Relaxed surfaces of NiCdBi (F-43m)

Miller indices refer to the conventional cell with roughly a = 6.4 Å. A slab's termination, or an adsorbate's site, needn't be the most stable one. Unless it was free, the lattice is the bulk crystal's, which may come from another functional.

A (110) slab (4 Bi, 4 Cd and 4 Ni atoms), relaxed in r2SCAN:
12
Lattice="4.4603 0 0 0 6.3078 0 0 0 21.1504" pbc="T T F"
Bi 2.23 4.748 7.139
Cd 2.23 1.519 7.257
Ni 0 6.245 7.422
Bi 0 1.614 9.448
Ni 2.23 3.222 9.433
Cd 0 4.73 9.495
Ni 0 0.068 11.718
Cd 2.23 1.577 11.655
Bi 2.23 4.768 11.703
Ni 2.23 3.091 13.728
Cd 0 4.673 13.893
Bi 0 1.594 14.012

A (110) slab with H added as an adsorbate (8 Bi, 8 Cd, 1 H and 8 Ni atoms), relaxed in r2SCAN with the first 12 atoms held:
25
Lattice="4.4603 6.3078 0 -4.4603 6.3078 0 0 0 21.1504" pbc="T T F"
Bi -2.23 4.748 5.889
Bi 2.23 4.748 5.889
Cd -2.23 7.827 6.007
Cd 2.23 7.827 6.007
Ni 0 6.245 6.172
Ni 0 12.552 6.172
Bi 0 1.614 8.198
Ni -2.23 3.222 8.183
Ni 2.23 3.222 8.183
Cd 0 4.73 8.245
Bi 0 7.922 8.198
Cd 0 11.038 8.245
Bi -2.241 4.78 10.393
Bi 2.219 4.802 10.442
Cd -2.222 7.886 10.405
Ni 0.001 0.068 10.468
Ni 0.003 6.363 10.467
Cd 2.233 7.944 10.485
Ni -2.247 9.429 12.456
Ni -2.26 3.241 12.597
Bi 0.006 1.594 12.73
Cd -0.007 4.707 12.675
Bi 0.012 7.93 12.731
Cd -0.016 11.027 12.66
H -1.887 4.416 13.513
